Relaxed surfaces of BiSb3As4O20 (P1)

Miller indices refer to the conventional cell with roughly a = 8.8 Å, b = 9.2 Å, c = 5.0 Å, alpha = 90.0°, beta = 90.0°, gamma = 90.0°. A slab's termination, or an adsorbate's site, needn't be the most stable one. Unless it was free, the lattice is the bulk crystal's, which may come from another functional.

A (100) slab (8 As, 2 Bi, 40 O and 6 Sb atoms), relaxed in r2SCAN+rVV10 with the first 28 atoms held:
56
Lattice="4.9477 0 0 -0.0735 9.2624 0 0 0 31.0878" pbc="T T F"
O 1.035 2.264 11.638
O 2.763 4.375 11.871
Sb 4.296 5.544 12.037
O 0.853 6.821 12.303
O 3.88 1.837 13.223
As 0.415 2.648 13.166
O 0.158 4.308 13.392
O 2.039 8.931 13.391
O 3.366 6.482 13.507
As 1.861 7.251 13.577
O 1.445 2.212 14.422
Sb 2.938 0.93 14.71
O 4.388 8.999 14.808
O 1.246 6.796 15.083
O 3.728 2.253 16.005
O 2.068 0.196 16.266
Bi 0.388 8.21 16.42
O 3.792 6.815 16.706
As 4.263 1.876 17.571
O 0.788 2.699 17.644
O 2.547 4.78 17.802
O 4.527 0.228 17.852
As 2.816 6.437 18.021
O 1.352 7.282 18.025
O 3.211 2.276 18.819
Sb 1.736 3.559 19.15
O 0.205 4.719 19.319
O 3.47 6.831 19.53
O 3.369 0.2 7.316
O 3.836 1.596 7.393
Bi 0.356 8.385 7.629
O 3.878 6.826 7.898
O 0.794 2.806 8.868
As 4.427 1.754 9.048
O 2.694 4.75 9.021
O 1.426 7.213 9.125
As 2.893 6.443 9.208
O 0.09 0.235 9.434
O 3.226 2.192 10.133
Sb 1.826 3.614 10.381
O 0.291 4.761 10.559
O 3.545 6.853 10.725
O 0.935 2.208 20.396
O 2.685 4.334 20.628
Sb 4.228 5.481 20.819
O 0.707 6.855 21.092
O 2.606 8.894 21.419
O 3.645 1.958 21.915
As 0.239 2.588 21.897
As 1.937 7.44 22.066
O 0.143 4.268 22.16
O 3.213 6.34 22.298
O 1.171 1.91 23.134
Sb 2.694 0.666 23.16
O 1.48 8.167 23.526
O 3.742 0.729 24.61

A (01-1) slab (12 As, 3 Bi, 60 O and 9 Sb atoms), relaxed in r2SCAN+rVV10 with the first 30 atoms held:
84
Lattice="8.7757 0 0 0.0195 10.5359 0 0 0 27.2644" pbc="T T F"
Sb 1.291 0.564 11.336
Sb 5.743 8.207 11.579
O 1.384 2.339 12.107
O 7.657 4.932 12.284
O 5.407 10.039 12.261
O 4.423 1.933 12.432
O 8.565 0.218 12.58
Bi 2.993 3.481 12.582
O 1.657 5.135 12.647
O 2.589 10.31 12.674
O 7.225 7.993 12.792
O 4.379 7.523 12.86
As 4.133 0.359 12.982
O 4.595 4.754 13.004
As 0.143 5.031 13.388
As 4.584 6.194 13.888
As 8.489 0.212 14.269
O 8.721 3.64 14.344
O 0.066 6.425 14.344
O 6.959 0.848 14.614
O 2.817 3.15 14.587
O 4.188 0.337 14.669
O 6.085 6.157 14.668
Sb 7.37 7.696 14.699
O 8.726 9.166 14.836
O 3.259 6.329 14.912
O 0.964 1.084 14.979
O 5.874 8.816 15.138
Sb 1.248 2.922 15.685
Sb 5.68 0.029 15.929
Sb 5.93 5.6 7.252
O 5.215 7.405 7.71
O 4.299 9.878 7.865
O 7.386 2.739 8.035
Bi 2.864 1.145 8.098
O 1.597 8.868 8.132
O 1.409 2.753 8.231
O 2.546 7.707 8.285
O 0.328 8.369 8.329
O 4.511 4.899 8.424
O 7.357 5.756 8.501
As 4.178 8.412 8.575
O 4.585 2.223 8.715
As 8.688 2.645 9.008
As 4.643 3.648 9.578
O 8.745 1.159 9.951
O 2.747 0.655 10.095
O 0.039 3.967 10.124
As 8.658 8.303 10.11
O 7.087 8.926 10.197
O 4.283 8.472 10.263
O 6.09 3.763 10.427
Sb 7.412 5.271 10.384
O 3.294 3.928 10.551
O 0.054 6.708 10.582
O 5.937 6.45 10.79
O 1.087 9.157 10.861
O 1.39 4.703 16.477
O 5.319 1.82 16.592
O 7.644 7.299 16.671
O 4.423 4.167 16.84
O 2.468 2.125 17.039
O 8.532 2.593 17.004
Bi 3.105 5.747 16.959
O 7.317 10.36 17.008
O 1.673 7.375 17.059
O 4.473 9.9 17.335
O 4.619 7.136 17.396
As 4.086 2.588 17.528
As 0.162 7.143 17.729
As 4.454 8.545 18.395
As 0.008 2.072 18.584
O 8.709 5.761 18.692
O 0.45 0.455 18.806
Sb 7.531 9.852 18.789
O 0.017 8.399 18.915
O 2.811 5.377 18.99
O 4.205 2.438 19.125
O 6.071 8.628 19.147
O 7.095 2.023 19.183
O 0.896 3.115 19.549
O 3.285 8.527 19.496
O 6.814 0.804 19.918
Sb 1.27 5.039 20.022

A (100) slab (12 As, 3 Bi, 60 O and 9 Sb atoms), relaxed in r2SCAN+rVV10 with the first 34 atoms held:
84
Lattice="4.9477 0 0 -0.0735 9.2624 0 0 0 39.863" pbc="T T F"
Sb 2.938 0.93 14.71
O 4.388 8.999 14.808
O 1.246 6.796 15.083
O 3.728 2.253 16.005
O 2.068 0.196 16.266
Bi 0.388 8.21 16.42
O 3.792 6.815 16.706
As 4.263 1.876 17.571
O 0.788 2.699 17.644
O 2.547 4.78 17.802
O 4.527 0.228 17.852
As 2.816 6.437 18.021
O 1.352 7.282 18.025
O 3.211 2.276 18.819
Sb 1.736 3.559 19.15
O 0.205 4.719 19.319
O 3.47 6.831 19.53
O 0.959 2.204 20.414
O 2.687 4.315 20.646
Sb 4.22 5.484 20.812
O 0.777 6.761 21.078
As 0.339 2.588 21.941
O 3.804 1.778 21.999
O 0.081 4.248 22.167
O 1.963 8.872 22.167
O 3.29 6.422 22.282
As 1.784 7.192 22.352
O 1.368 2.152 23.198
Sb 2.862 0.87 23.486
O 4.312 8.939 23.583
O 1.17 6.737 23.858
O 3.652 2.194 24.78
O 1.992 0.136 25.042
Bi 0.312 8.151 25.195
O 3.365 0.174 7.334
O 3.844 1.566 7.409
Bi 0.349 8.357 7.622
O 3.869 6.792 7.875
O 0.785 2.787 8.895
O 2.723 4.698 9.03
As 4.432 1.718 9.066
O 1.413 7.149 9.091
As 2.889 6.397 9.184
O 0.109 0.2 9.437
O 3.211 2.131 10.14
Sb 1.842 3.58 10.402
O 0.346 4.779 10.562
O 3.531 6.826 10.701
O 0.997 2.257 11.65
O 2.825 4.309 11.886
Sb 4.311 5.548 12.017
O 0.844 6.845 12.296
O 3.869 1.856 13.236
As 0.406 2.665 13.188
O 0.183 4.33 13.399
O 2.04 8.937 13.39
O 3.359 6.48 13.484
As 1.857 7.255 13.573
O 1.437 2.212 14.435
O 3.718 6.76 25.503
As 4.184 1.818 26.347
O 0.688 2.678 26.411
O 4.467 0.172 26.632
O 2.482 4.713 26.573
As 2.733 6.371 26.809
O 1.272 7.223 26.805
O 3.113 2.197 27.584
Sb 1.659 3.5 27.924
O 0.176 4.727 28.117
O 3.347 6.752 28.344
O 0.837 2.155 29.157
O 2.642 4.226 29.405
Sb 4.146 5.416 29.618
O 0.579 6.826 29.933
O 2.53 8.814 30.223
O 3.578 1.873 30.695
As 0.165 2.519 30.674
O 0.072 4.198 30.946
As 1.848 7.371 30.879
O 3.095 6.238 31.098
O 1.106 1.842 31.904
Sb 2.628 0.598 31.956
O 1.422 8.106 32.345
O 3.669 0.688 33.41
